Relaxed structures from a DFT study of these cases:
- a parallel bilayer of MoS2 in AbA BcB stacking; at -2% biaxial strain, sites lettered from the bottom, anions in capitals
- a parallel bilayer of MoS2 midway between AbA BcB and AbA CaC stacking; at -2% biaxial strain, sites lettered from the bottom, anions in capitals
- a parallel bilayer of MoS2 in AbA AbA stacking; at -2% biaxial strain, sites lettered from the bottom, anions in capitals
- a parallel bilayer of MoS2 sliding from AbA BcB to AbA CaC stacking; at -2% biaxial strain, sites lettered from the bottom, anions in capitals
- a parallel bilayer of MoS2 with its upper layer shifted 1/6 of the cell's long diagonal from AbA AbA stacking; at -2% biaxial strain, sites lettered from the bottom, anions in capitals
- a parallel bilayer of MoS2 with its upper layer shifted 5/12 of the cell's long diagonal from AbA AbA stacking; at -2% biaxial strain, sites lettered from the bottom, anions in capitals

They can include metastable forms, forms that only their symmetry keeps from distorting, and reference structures, such as a clean host or a free molecule. Many lattices were held, and may come from another functional.

A free-standing sheet (2 Mo and 4 S atoms), relaxed in r2SCAN+rVV10:
6
Lattice="2.6914 -1.5539 0 2.6914 1.5539 0 0 0 24" pbc="T T F"
S 0 0 6.983
Mo 1.794 0 8.563
S 0 0 10.143
S 0 0 13.857
Mo 1.794 0 15.437
S 0 0 17.017

A free-standing sheet (2 Mo and 4 S atoms), relaxed in r2SCAN+rVV10 with the layers' lateral shift held:
6
Lattice="2.6914 -1.5539 0 2.6914 1.5539 0 0 0 24" pbc="T T F"
S 0.002 0 7.106
Mo 1.795 0 8.686
S 5.38 0 10.266
S 0.9 0 13.734
Mo 2.691 0 15.314
S 0.895 0 16.894

A free-standing sheet (2 Mo and 4 S atoms), relaxed in r2SCAN+rVV10:
6
Lattice="2.6914 -1.5539 0 2.6914 1.5539 0 0 0 24" pbc="T T F"
S 0 0 7.271
Mo 1.794 0 8.851
S 0 0 10.431
S 1.794 0 13.569
Mo 3.589 0 15.149
S 1.794 0 16.729

A free-standing sheet (2 Mo and 4 S atoms), relaxed in r2SCAN+rVV10 with the layers' lateral shift held:
6
Lattice="2.6914 -1.5539 0 2.6914 1.5539 0 0 0 24" pbc="T T F"
S 5.381 0 7.241
Mo 1.794 0 8.821
S 0.001 0 10.401
S 2.242 0 13.599
Mo 4.037 0 15.179
S 2.244 0 16.759

A free-standing sheet (2 Mo and 4 S atoms), relaxed in r2SCAN+rVV10 with the layers' lateral shift held:
6
Lattice="2.6914 -1.5539 0 2.6914 1.5539 0 0 0 24" pbc="T T F"
S 0 0 7.219
Mo 1.794 0 8.799
S 0 0 10.379
S 2.692 0 13.621
Mo 4.486 0 15.201
S 2.691 0 16.781

A free-standing sheet (1 Mo and 2 S atoms), relaxed in r2SCAN+rVV10:
3
Lattice="2.6914 -1.5539 0 2.6914 1.5539 0 0 0 24" pbc="T T F"
S 0 0 10.42
Mo 1.794 0 12
S 0 0 13.58

A free-standing sheet (1 Mo and 2 S atoms), relaxed in r2SCAN+rVV10:
3
Lattice="2.6726 -1.5539 0 2.6726 1.5539 0 0 0 18" pbc="T T F"
S 5.344 0 7.416
Mo 1.783 0 9
S 5.344 0 10.584

A free-standing sheet (1 Mo and 2 S atoms), relaxed in r2SCAN+rVV10:
3
Lattice="2.7102 -1.5539 0 2.7102 1.5539 0 0 0 18" pbc="T T F"
S 0.001 0 7.424
Mo 1.805 0 9
S 0.001 0 10.576

A free-standing sheet (2 Mo and 4 S atoms), relaxed in rev-vdW-DF2:
6
Lattice="2.6846 -1.5499 0 2.6846 1.5499 0 0 0 24" pbc="T T F"
S 0 0 6.993
Mo 1.79 0 8.586
S 0 0 10.181
S 0 0 13.819
Mo 1.79 0 15.414
S 0 0 17.007

A free-standing sheet (2 Mo and 4 S atoms), relaxed in rev-vdW-DF2 with the layers' lateral shift held:
6
Lattice="2.6846 -1.5499 0 2.6846 1.5499 0 0 0 24" pbc="T T F"
S 0.002 0 7.111
Mo 1.79 0 8.704
S 5.366 0 10.299
S 0.897 0 13.701
Mo 2.684 0 15.296
S 0.893 0 16.889

A free-standing sheet (2 Mo and 4 S atoms), relaxed in rev-vdW-DF2:
6
Lattice="2.6846 -1.5499 0 2.6846 1.5499 0 0 0 24" pbc="T T F"
S 0 0 7.286
Mo 1.79 0 8.879
S 0 0 10.474
S 1.79 0 13.527
Mo 3.579 0 15.12
S 1.79 0 16.714

A free-standing sheet (2 Mo and 4 S atoms), relaxed in rev-vdW-DF2 with the layers' lateral shift held:
6
Lattice="2.6846 -1.5499 0 2.6846 1.5499 0 0 0 24" pbc="T T F"
S 5.368 0 7.255
Mo 1.79 0 8.848
S 0.001 0 10.442
S 2.236 0 13.558
Mo 4.027 0 15.152
S 2.238 0 16.745

A free-standing sheet (2 Mo and 4 S atoms), relaxed in rev-vdW-DF2 with the layers' lateral shift held:
6
Lattice="2.6846 -1.5499 0 2.6846 1.5499 0 0 0 24" pbc="T T F"
S 0 0 7.228
Mo 1.79 0 8.821
S 0 0 10.416
S 2.685 0 13.584
Mo 4.474 0 15.179
S 2.684 0 16.772

A free-standing sheet (1 Mo and 2 S atoms), relaxed in rev-vdW-DF2:
3
Lattice="2.6846 -1.5499 0 2.6846 1.5499 0 0 0 24" pbc="T T F"
S 0 0 10.407
Mo 1.79 0 12
S 0 0 13.593

A free-standing sheet (1 Mo and 2 S atoms), relaxed in rev-vdW-DF2:
3
Lattice="2.6658 -1.5499 0 2.6658 1.5499 0 0 0 18" pbc="T T F"
S 5.331 0 7.403
Mo 1.779 0 9
S 5.331 0 10.597

A free-standing sheet (1 Mo and 2 S atoms), relaxed in rev-vdW-DF2:
3
Lattice="2.7034 -1.5499 0 2.7034 1.5499 0 0 0 18" pbc="T T F"
S 0.001 0 7.411
Mo 1.801 0 9
S 0.001 0 10.589

A free-standing sheet (2 Mo and 4 S atoms), relaxed in optB86b-vdW:
6
Lattice="2.6828 -1.5489 0 2.6828 1.5489 0 0 0 24" pbc="T T F"
S 0 0 6.989
Mo 1.789 0 8.582
S 0 0 10.177
S 0 0 13.823
Mo 1.789 0 15.418
S 0 0 17.011

A free-standing sheet (2 Mo and 4 S atoms), relaxed in optB86b-vdW with the layers' lateral shift held:
6
Lattice="2.6828 -1.5489 0 2.6828 1.5489 0 0 0 24" pbc="T T F"
S 0.002 0 7.103
Mo 1.789 0 8.696
S 5.363 0 10.291
S 0.897 0 13.709
Mo 2.683 0 15.303
S 0.892 0 16.897

A free-standing sheet (2 Mo and 4 S atoms), relaxed in optB86b-vdW:
6
Lattice="2.6828 -1.5489 0 2.6828 1.5489 0 0 0 24" pbc="T T F"
S 0 0 7.275
Mo 1.789 0 8.868
S 0 0 10.463
S 1.789 0 13.537
Mo 3.577 0 15.131
S 1.789 0 16.725

A free-standing sheet (2 Mo and 4 S atoms), relaxed in optB86b-vdW with the layers' lateral shift held:
6
Lattice="2.6828 -1.5489 0 2.6828 1.5489 0 0 0 24" pbc="T T F"
S 5.364 0 7.244
Mo 1.788 0 8.838
S 0.001 0 10.433
S 2.235 0 13.567
Mo 4.024 0 15.162
S 2.236 0 16.756

A free-standing sheet (2 Mo and 4 S atoms), relaxed in optB86b-vdW with the layers' lateral shift held:
6
Lattice="2.6828 -1.5489 0 2.6828 1.5489 0 0 0 24" pbc="T T F"
S 0 0 7.218
Mo 1.789 0 8.812
S 0 0 10.407
S 2.683 0 13.593
Mo 4.471 0 15.188
S 2.682 0 16.782

A free-standing sheet (1 Mo and 2 S atoms), relaxed in optB86b-vdW:
3
Lattice="2.6828 -1.5489 0 2.6828 1.5489 0 0 0 24" pbc="T T F"
S 0 0 10.407
Mo 1.789 0 12
S 0 0 13.593

A free-standing sheet (1 Mo and 2 S atoms), relaxed in optB86b-vdW:
3
Lattice="2.664 -1.5489 0 2.664 1.5489 0 0 0 18" pbc="T T F"
S 5.327 0 7.402
Mo 1.778 0 9
S 5.327 0 10.598

A free-standing sheet (1 Mo and 2 S atoms), relaxed in optB86b-vdW:
3
Lattice="2.7016 -1.5489 0 2.7016 1.5489 0 0 0 18" pbc="T T F"
S 0.001 0 7.41
Mo 1.8 0 9
S 0.001 0 10.59

A free-standing sheet (2 Mo and 4 S atoms), relaxed in LDA:
6
Lattice="2.6483 -1.529 0 2.6483 1.529 0 0 0 24" pbc="T T F"
S 0 0 7.007
Mo 1.766 0 8.587
S 0 0 10.167
S 0 0 13.833
Mo 1.766 0 15.413
S 0 0 16.993

A free-standing sheet (2 Mo and 4 S atoms), relaxed in LDA with the layers' lateral shift held:
6
Lattice="2.6483 -1.529 0 2.6483 1.529 0 0 0 24" pbc="T T F"
S 0.002 0 7.145
Mo 1.766 0 8.725
S 5.294 0 10.306
S 0.885 0 13.694
Mo 2.648 0 15.275
S 0.881 0 16.855

A free-standing sheet (2 Mo and 4 S atoms), relaxed in LDA:
6
Lattice="2.6483 -1.529 0 2.6483 1.529 0 0 0 24" pbc="T T F"
S 0 0 7.373
Mo 1.766 0 8.953
S 0 0 10.535
S 1.766 0 13.466
Mo 3.531 0 15.047
S 1.766 0 16.627

A free-standing sheet (2 Mo and 4 S atoms), relaxed in LDA with the layers' lateral shift held:
6
Lattice="2.6483 -1.529 0 2.6483 1.529 0 0 0 24" pbc="T T F"
S 5.295 0 7.332
Mo 1.765 0 8.911
S 0.002 0 10.493
S 2.206 0 13.507
Mo 3.973 0 15.088
S 2.208 0 16.669

A free-standing sheet (2 Mo and 4 S atoms), relaxed in LDA with the layers' lateral shift held:
6
Lattice="2.6483 -1.529 0 2.6483 1.529 0 0 0 24" pbc="T T F"
S 5.296 0 7.299
Mo 1.766 0 8.879
S 0.001 0 10.46
S 2.649 0 13.54
Mo 4.414 0 15.121
S 2.648 0 16.701

A free-standing sheet (1 Mo and 2 S atoms), relaxed in LDA:
3
Lattice="2.6483 -1.529 0 2.6483 1.529 0 0 0 24" pbc="T T F"
S 0 0 10.42
Mo 1.766 0 12
S 0 0 13.58

A free-standing sheet (1 Mo and 2 S atoms), relaxed in LDA:
3
Lattice="2.6297 -1.529 0 2.6297 1.529 0 0 0 18" pbc="T T F"
S 5.259 0 7.416
Mo 1.755 0 9
S 5.259 0 10.584

A free-standing sheet (1 Mo and 2 S atoms), relaxed in LDA:
3
Lattice="2.6668 -1.529 0 2.6668 1.529 0 0 0 18" pbc="T T F"
S 0.001 0 7.424
Mo 1.776 0 9
S 0.001 0 10.576

A free-standing sheet (2 Mo and 4 S atoms), relaxed in r2SCAN+rVV10 with the layers' lateral shift held:
6
Lattice="2.6914 -1.5539 0 2.6914 1.5539 0 0 0 24" pbc="T T F"
S 2.691 1.551 7.17
Mo 1.794 0 8.75
S 2.692 -1.551 10.33
S 2.692 0.386 13.67
Mo 4.486 0.389 15.25
S 2.691 0.391 16.83
